Relaxed surfaces of Cd4BiNaB2O10 (Pnma)

Miller indices refer to the conventional cell with roughly a = 10.2 Å, b = 6.8 Å, c = 13.2 Å. A slab's termination, or an adsorbate's site, needn't be the most stable one. Unless it was free, the lattice is the bulk crystal's, which may come from another functional.

A (110) slab (16 B, 8 Bi, 32 Cd, 8 Na and 80 O atoms), relaxed in r2SCAN:
144
Lattice="12.1062 0 0 0 13.2411 0 0 0 25.701" pbc="T T F"
O 0.078 3.069 7.748
O 8.561 8.329 7.866
O 2.918 11.482 7.929
O 8.948 1.236 8.014
O 6.024 10.035 8.048
Cd 10.939 0.634 8.091
O 5.901 4.443 8.078
O 2.514 5.418 8.071
Na 6.704 2.016 8.203
O 0.024 7.058 8.229
O 11.925 9.404 8.393
O 6.304 12.416 8.399
O 0.869 0.916 8.474
B 0.964 2.269 8.503
B 6.743 11.146 8.515
Na 0.842 11.495 8.529
B 0.563 8.3 8.64
Cd 3.721 9.73 8.627
Cd 9.875 10.017 8.636
Cd 4.134 12.971 8.587
Cd 3.945 3.804 8.718
Bi 0.633 5.001 8.678
Cd 9.897 6.885 8.718
Bi 6.693 8.097 8.737
Cd 9.685 3.099 8.766
B 6.941 4.741 8.864
O 4.688 7.768 9.013
O 10.691 4.923 9.064
O 7.422 6.069 9.101
O 7.928 10.908 9.193
O 4.65 1.737 9.308
O 1.81 3.012 9.296
O 1.784 8.39 9.303
O 10.572 12.08 9.314
O 7.712 3.778 9.487
Cd 8.299 13.118 9.67
Cd 2.992 6.637 10.04
O 0.988 5.458 10.68
O 7.057 8.396 10.705
O 10.112 1.961 10.757
O 3.959 4.76 10.822
O 0.824 11.403 10.846
O 10.107 7.353 10.924
O 6.934 1.053 11.029
O 10.17 9.747 10.965
O 4.094 10.267 11.002
O 4.257 12.635 11.013
B 10.735 8.501 11.319
Bi 4.927 1.471 11.377
Na 10.817 4.929 11.376
Cd 1.868 9.564 11.36
B 4.783 11.374 11.389
Bi 10.947 11.811 11.359
B 11.227 1.852 11.546
Cd 1.959 3.618 11.544
Cd 7.924 6.543 11.47
Cd 7.906 10.234 11.471
Cd 1.99 13.069 11.5
Cd 8.086 2.881 11.565
B 5.116 4.743 11.577
Na 4.966 8.194 11.582
O 8.933 12.235 11.78
O 11.751 0.565 11.859
O 2.938 1.73 11.853
O 5.648 3.483 11.933
O 5.737 5.881 11.985
O 11.9 8.505 12.037
O 11.892 2.934 12.057
O 5.962 11.331 12.118
O 2.694 7.673 12.247
O 8.81 4.77 12.344
Cd 0.726 6.555 12.673
Cd 7.221 13.176 13.028
O 11.243 11.391 13.357
O 5.252 1.053 13.454
O 1.984 4.71 13.583
O 8.161 9.555 13.644
O 8.153 1.885 13.664
O 2.209 12.501 13.716
O 8.302 7.186 13.842
O 5.008 8.351 13.848
O 2.299 10.104 13.768
O 11.12 5.615 13.921
Na 2.98 1.573 14.119
Cd 11.966 9.501 14.136
B 2.831 11.363 14.124
Cd 0.04 3.613 14.23
Cd 5.957 6.449 14.201
B 8.826 8.473 14.155
Cd 5.988 10.239 14.157
Cd 0.022 13.164 14.231
Cd 6.079 2.944 14.341
B 3.163 4.753 14.312
Bi 9.106 5.191 14.342
Bi 3.019 8.091 14.324
Na 9.236 11.549 14.325
B 9.318 1.881 14.382
O 9.883 3.126 14.736
O 3.852 3.647 14.699
O 3.69 6.015 14.687
O 1.013 7.673 14.672
O 9.946 0.732 14.777
O 7.123 4.782 14.855
O 9.941 8.581 14.944
O 3.987 11.381 14.879
O 0.89 1.775 14.995
O 6.958 12.079 15.021
Cd 4.955 0.017 15.661
Cd 11.754 6.497 16.031
O 0.235 10.398 16.214
O 6.163 1.769 16.398
O 9.481 5.46 16.387
O 3.297 8.357 16.393
O 6.137 9.633 16.405
O 0.018 4.287 16.508
O 9.362 11.543 16.636
O 0.525 12.689 16.6
O 3.259 1.148 16.688
B 1.005 11.361 16.837
Cd 10.368 9.72 16.935
Cd 10.156 0.265 16.983
Bi 1.254 1.476 16.964
Cd 4.002 10.425 16.983
Bi 7.314 11.622 17.023
B 7.384 1.679 17.061
Cd 4.226 3.109 17.074
Cd 10.178 3.396 17.065
Cd 3.813 6.35 17.114
B 1.204 4.525 17.186
Na 7.105 4.875 17.172
O 7.077 7.537 17.227
B 6.983 8.889 17.198
O 8.128 2.783 17.308
O 1.643 5.796 17.302
O 7.923 0.437 17.472
Na 1.243 8.637 17.498
Cd 9.114 7.254 17.61
O 2.045 11.064 17.623
O 5.433 12.039 17.63
O 1.923 3.415 17.653
O 11.104 7.856 17.687
O 11.492 1.709 17.835
O 5.029 4.861 17.772
O 7.868 9.69 17.953

A (010) slab (16 B, 8 Bi, 32 Cd, 8 Na and 80 O atoms), relaxed in r2SCAN:
144
Lattice="10.0355 0 0 0 13.2411 0 0 0 28.4295" pbc="T T F"
O 1.329 2.055 7.34
O 6.234 4.665 7.51
Cd 5.101 2.906 7.616
O 4.035 1.116 7.678
Cd 0.079 3.596 7.712
O 9.022 5.404 7.781
Cd 4.958 6.265 8.092
O 2.969 6.167 8.568
Bi 2.429 1.506 8.95
O 3.418 3.781 8.975
B 2.583 4.885 8.979
Na 7.783 11.465 9.01
O 8.312 0.554 9.136
O 6.76 7.075 9.063
O 3.834 11.466 9.14
O 1.759 12.741 9.082
B 7.702 1.734 9.202
O 6.33 1.891 9.229
O 8.428 2.976 9.227
Bi 7.556 4.97 9.153
Na 2.636 8.438 9.164
B 7.44 8.364 9.179
O 8.811 8.367 9.223
B 2.454 11.513 9.224
Cd 0.138 6.65 9.319
O 6.663 9.454 9.251
Cd 5.179 13.219 9.261
O 1.282 4.759 9.36
O 1.706 10.406 9.434
O 1.058 1.858 10.474
O 5.992 4.84 10.523
Cd 10.03 13.187 10.513
O 3.792 1.188 10.627
Cd 5.013 10.248 10.607
Cd 0.027 9.633 10.704
O 8.809 5.459 10.785
Cd 4.952 2.999 10.927
O 3.921 8.402 10.995
O 8.888 11.401 10.957
O 6.109 12.177 11.008
Cd 0.043 3.629 11.066
O 1.122 7.668 11.057
Cd 5.285 6.78 11.165
Na 2.283 1.646 12.41
O 3.637 11.297 12.427
O 1.546 12.502 12.414
Cd 4.678 0.029 12.476
O 8.352 0.565 12.46
B 7.707 1.821 12.535
O 6.321 1.912 12.519
O 3.384 6.061 12.534
Bi 2.533 8.104 12.542
O 8.72 8.633 12.524
O 6.614 9.754 12.501
B 2.265 11.347 12.457
Bi 7.548 11.762 12.467
O 8.526 2.918 12.616
O 3.48 3.691 12.552
O 1.319 4.78 12.611
B 2.701 4.816 12.563
Na 7.346 4.883 12.56
Cd 9.694 6.629 12.603
B 7.356 8.556 12.573
O 1.593 10.093 12.557
O 6.711 7.352 12.69
O 8.901 11.426 13.998
O 6.116 12.193 13.966
Cd 0.043 13.237 13.988
O 1.128 7.667 14.056
O 3.895 8.444 14.053
Cd 4.95 10.307 14.119
Cd 5.039 2.977 14.199
Cd 10.014 9.598 14.23
Cd 0.068 3.686 14.31
O 3.89 1.047 14.373
O 1.123 1.824 14.376
O 6.152 4.806 14.431
Cd 4.975 6.617 14.442
O 8.937 5.573 14.464
O 8.343 0.731 15.74
Cd 5.359 0.009 15.827
O 6.527 9.539 15.813
O 3.699 11.4 15.818
Bi 2.485 1.484 15.887
B 7.698 1.935 15.857
O 6.333 2.012 15.906
O 8.439 3.133 15.929
O 3.425 3.472 15.872
B 7.346 8.442 15.895
O 8.732 8.533 15.911
O 1.537 10.311 15.877
B 2.316 11.437 15.866
Na 7.707 11.504 15.87
O 1.634 12.682 15.895
O 1.381 4.676 16.002
B 2.753 4.727 15.973
Bi 7.505 5.141 15.963
O 3.471 5.882 16.015
Cd 0.339 6.65 15.954
O 6.701 7.185 15.969
Na 2.735 8.267 16.019
Cd 9.768 0.159 17.265
O 3.896 1.048 17.372
O 1.097 1.781 17.434
O 8.944 5.557 17.422
Cd 4.975 10.25 17.363
O 6.165 4.78 17.473
Cd 0.066 9.62 17.502
O 6.244 12.079 17.645
Cd 4.991 3.012 17.725
Cd 0.005 3.627 17.822
O 1.226 7.809 17.802
Cd 5.023 6.567 17.916
O 9.061 11.461 17.906
O 3.959 8.479 17.955
O 3.312 3.786 18.996
Cd 4.88 0.029 19.111
O 3.736 11.38 19.069
O 6.242 1.746 19.206
O 8.39 2.834 19.178
B 2.564 4.893 19.205
Cd 9.874 6.598 19.169
B 7.352 8.355 19.228
O 8.723 8.512 19.201
O 6.625 9.596 19.203
B 7.613 1.744 19.25
Na 2.382 1.817 19.265
O 1.184 4.845 19.29
O 3.259 6.121 19.348
O 6.741 7.175 19.294
Bi 7.497 11.591 19.276
O 8.294 0.455 19.367
Na 7.27 4.845 19.419
Bi 2.589 8.127 19.479
O 1.6 10.401 19.455
B 2.435 11.505 19.451
O 2.049 12.788 19.862
Cd 0.06 12.885 20.338
O 6.031 12.024 20.649
Cd 4.939 10.217 20.717
O 0.982 7.737 20.752
Cd 9.952 9.526 20.813
O 8.819 11.285 20.92
O 3.688 8.675 21.09

A (011) slab (16 B, 8 Bi, 32 Cd, 8 Na and 80 O atoms), relaxed in r2SCAN with the first 62 atoms held:
144
Lattice="10.0355 0 0 0 14.872 0 0 0 28.372" pbc="T T F"
O 1.415 6.494 11.803
B 2.789 6.539 11.826
O 3.603 13.93 11.803
B 2.229 13.975 11.826
O 1.152 3.26 11.852
O 3.865 10.696 11.852
Bi 7.519 6.869 11.995
Bi 7.535 14.305 11.995
O 1.514 0.133 12.353
O 3.504 7.569 12.353
Cd 5.084 4.156 12.546
Cd 9.969 11.592 12.546
Cd 4.709 0.788 12.688
Cd 0.309 8.224 12.688
O 8.367 1.259 12.929
Cd 0.067 4.791 12.871
O 6.686 8.695 12.929
Cd 4.951 12.227 12.871
O 6.17 5.879 13.191
O 8.883 13.315 13.191
Na 2.364 2.257 13.439
Na 2.654 9.693 13.439
O 6.343 2.448 13.536
B 7.73 2.39 13.507
O 8.941 6.581 13.53
B 7.324 9.826 13.507
O 8.71 9.883 13.536
O 6.113 14.017 13.53
O 8.546 3.368 14.007
O 6.507 10.804 14.007
Cd 0 0 14.186
Cd 5.018 7.436 14.186
O 3.529 4.068 14.365
O 1.489 11.504 14.365
O 3.923 0.855 14.842
O 1.326 4.988 14.836
O 1.095 8.291 14.842
O 3.692 12.424 14.836
B 2.712 5.046 14.865
Na 7.381 5.179 14.933
B 2.306 12.482 14.865
Na 7.672 12.615 14.933
O 1.152 1.557 15.181
O 3.865 8.993 15.181
O 3.349 6.177 15.443
O 1.668 13.613 15.443
Cd 5.084 2.645 15.501
Cd 9.969 10.081 15.501
Cd 9.727 6.648 15.684
Cd 5.326 14.083 15.684
Cd 0.067 3.28 15.826
Cd 4.951 10.716 15.826
O 6.532 7.303 16.019
O 8.522 14.739 16.019
Bi 2.501 0.567 16.377
Bi 2.517 8.003 16.377
B 7.807 0.897 16.546
O 6.17 4.176 16.52
B 7.246 8.333 16.546
O 8.883 11.612 16.52
O 6.432 0.942 16.569
O 8.621 8.378 16.569
Na 2.624 5.236 7.49
Na 2.394 12.672 7.49
O 3.363 7.093 8.381
O 1.654 14.529 8.381
B 2.387 0.709 8.822
O 3.997 3.957 8.8
B 2.631 8.145 8.822
O 1.02 11.393 8.8
O 3.754 0.759 8.866
Cd 9.798 2.915 8.93
O 1.264 8.195 8.866
Cd 5.255 10.351 8.93
O 1.1 4.611 9.02
O 3.918 12.047 9.02
O 1.647 1.858 9.293
O 7.819 3.216 9.34
O 3.371 9.294 9.293
O 7.234 10.652 9.34
Cd 4.891 5.937 9.535
Cd 0.126 13.373 9.535
Cd 5.422 2.305 9.683
Cd 9.631 9.741 9.683
Cd 0.275 6.447 9.848
Cd 4.743 13.883 9.848
B 7.521 4.226 10.244
B 7.532 11.662 10.244
Bi 2.572 3.635 10.313
Bi 2.445 11.071 10.313
O 6.179 7.415 10.431
O 8.875 14.851 10.431
O 6.2 4.325 10.549
O 8.854 11.761 10.549
O 6.058 0.483 10.849
O 8.451 5.093 10.809
O 8.995 7.919 10.849
O 6.602 12.529 10.809
O 3.459 5.437 11.262
O 1.559 12.873 11.262
Cd 0.057 1.453 11.414
Cd 4.961 8.889 11.414
O 3.936 2.546 11.479
O 1.082 9.982 11.479
O 8.941 4.869 16.808
O 6.112 12.305 16.808
O 8.454 2.058 17.03
O 6.599 9.494 17.03
O 3.422 2.351 17.24
O 1.596 9.787 17.24
Cd 4.914 5.778 17.464
O 1.029 7.018 17.472
Cd 0.104 13.214 17.464
O 3.989 14.454 17.472
B 2.665 3.418 17.781
B 2.352 10.854 17.781
O 1.176 0.198 17.911
O 1.292 3.255 17.885
O 3.842 7.634 17.911
O 3.725 10.691 17.885
Bi 7.494 3.845 18.063
Bi 7.56 11.281 18.063
O 3.209 4.57 18.161
O 1.808 12.006 18.161
Cd 5.264 1.111 18.512
Cd 9.789 8.547 18.512
Cd 0.365 5.179 18.612
Cd 4.653 12.615 18.612
Cd 9.874 1.601 18.768
O 6.791 5.707 18.846
Cd 5.179 9.037 18.768
O 8.262 13.143 18.846
O 6.151 2.869 19.256
O 8.902 10.305 19.256
B 7.53 6.777 19.361
B 7.523 14.213 19.361
O 9.006 3.539 19.489
O 8.911 6.717 19.465
O 6.047 10.975 19.489
O 6.142 14.153 19.465
O 8.207 0.457 19.747
O 6.846 7.893 19.747
Na 7.57 2.272 20.842
Na 7.483 9.708 20.842

A (111) slab (16 B, 8 Bi, 32 Cd, 8 Na and 80 O atoms), relaxed in r2SCAN with the first 64 atoms held:
144
Lattice="12.1062 0 0 3.7873 14.3817 0 0 0 26.5296" pbc="T T F"
Cd 1.894 1.095 11.135
O 6.93 2.247 11.133
Cd 9.84 8.286 11.135
O 12.75 14.325 11.137
O 9.992 3.088 11.261
O 7.511 7.597 11.353
O 8.786 10.174 11.394
Bi 4.914 2.481 11.717
Bi 6.82 9.668 11.725
B 12.699 10.005 11.74
O 12.022 11.194 11.748
O 11.67 1.417 11.782
B 11.142 2.726 11.949
O 4.804 9.086 11.964
O 6.02 11.711 12.005
O 2.948 2.595 12.311
Cd 8.021 3.811 12.296
Cd 3.713 11.01 12.279
O 15.037 12.997 12.272
O 4.013 5.658 12.404
O 13.848 9.762 12.479
Cd 9.804 11.687 12.506
Cd 7.256 0.462 12.578
Cd 1.93 4.446 12.626
O 13.201 6.517 12.593
Cd 3.096 7.689 12.593
O 11.819 3.558 12.798
B 6.582 12.719 12.844
O 5.989 13.94 12.927
O 5.714 4.102 12.991
Na 10.853 5.686 12.993
B 5.152 5.405 13.132
Na 12.987 12.813 13.142
O 5.254 1.278 13.42
O 10.149 8.067 13.486
O 7.721 12.371 13.531
Cd 0 0 13.719
O 8.803 5.188 13.729
Cd 7.947 7.191 13.719
O 7.09 9.193 13.708
O 8.173 2.01 13.906
O 5.745 6.315 13.952
O 10.639 13.104 14.017
Na 2.906 1.568 14.295
B 10.741 8.976 14.305
Na 5.041 8.696 14.445
O 10.179 10.28 14.447
O 9.904 0.442 14.51
B 9.312 1.663 14.594
O 4.075 10.823 14.639
Cd 12.797 6.692 14.844
O 2.693 7.864 14.845
Cd 13.963 9.936 14.812
Cd 6.089 2.694 14.931
Cd 8.638 13.92 14.86
O 2.046 4.62 14.958
O 11.88 8.723 15.033
Cd 7.873 10.57 15.141
O 12.945 11.787 15.126
O 0.856 1.385 15.165
Cd 12.18 3.372 15.158
O 9.873 2.671 15.433
O 11.09 5.296 15.474
B 4.752 11.656 15.488
Cd 11.104 2.553 8.194
O 1.386 2.868 8.461
O 8.972 3.313 8.453
O 2.69 10.047 8.72
O 10.451 0.643 8.808
O 11.877 4.506 8.754
Cd 3.273 2.237 8.941
Na 6.817 3.956 9.012
B 13.121 4.07 9.105
Na 8.469 10.822 9.186
B 14.757 11.255 9.26
O 13.731 12.234 9.252
O 7.941 12.961 9.37
Cd 4.372 8.94 9.633
Cd 9.751 4.865 9.734
O 6.377 10.077 9.71
O 4.767 14.237 9.748
O 5.822 6.853 9.778
Cd 5.854 12.325 9.766
Cd 8.74 1.707 9.88
O 4.7 3.526 9.861
O 1.811 4.696 10.033
O 3.732 11.759 10.005
Cd 4.02 5.611 10.132
Cd 11.795 12.616 10.116
B 8.633 13.816 10.147
O 4.3 0.755 10.349
O 2.884 7.451 10.322
Bi 14.874 13.893 10.411
O 7.582 5.379 10.54
B 6.934 6.594 10.526
Bi 12.858 6.955 10.508
O 10.7 6.439 10.742
O 9.837 13.485 10.759
O 12.111 8.977 10.988
O 3.898 3.191 15.545
B 3.214 4.368 15.642
O 4.284 12.99 15.614
Bi 9.085 4.761 15.78
Bi 11 11.909 15.797
O 7.109 4.191 16.143
O 8.237 6.83 16.117
O 5.894 11.262 16.135
Cd 5.942 5.975 16.171
O 9.004 12.137 16.256
O 3.209 0.166 16.432
O 6.092 0.884 16.383
O 3.718 5.363 16.485
Cd 13.971 13.228 16.481
O 5.02 7.857 16.563
Bi 1.205 0.316 16.84
O 11.701 13.698 16.78
B 7.34 0.576 16.947
Bi 3.015 7.422 16.985
B 8.796 7.834 16.972
O 13.04 6.939 17.113
O 8.059 9.027 17.098
O 14.392 9.439 17.216
Cd 11.869 8.8 17.306
Cd 4.23 1.857 17.492
O 12.038 3.118 17.485
Cd 5.938 9.536 17.527
O 11.258 10.801 17.491
O 11.439 0.267 17.644
Cd 10.095 2.069 17.629
O 9.983 7.623 17.575
O 8.022 1.506 17.662
O 9.523 4.386 17.767
Cd 11.598 5.379 17.777
B 3.042 10.412 17.905
O 14.756 11.688 17.859
Na 9.152 10.767 18.144
O 1.897 1.92 18.163
B 1.118 3.075 18.188
Na 7.198 3.462 18.372
O 4.171 10.081 18.586
O 5 3.296 18.804
O 1.481 4.225 18.8
Cd 3.586 4.796 18.916
O 3.408 6.906 18.894
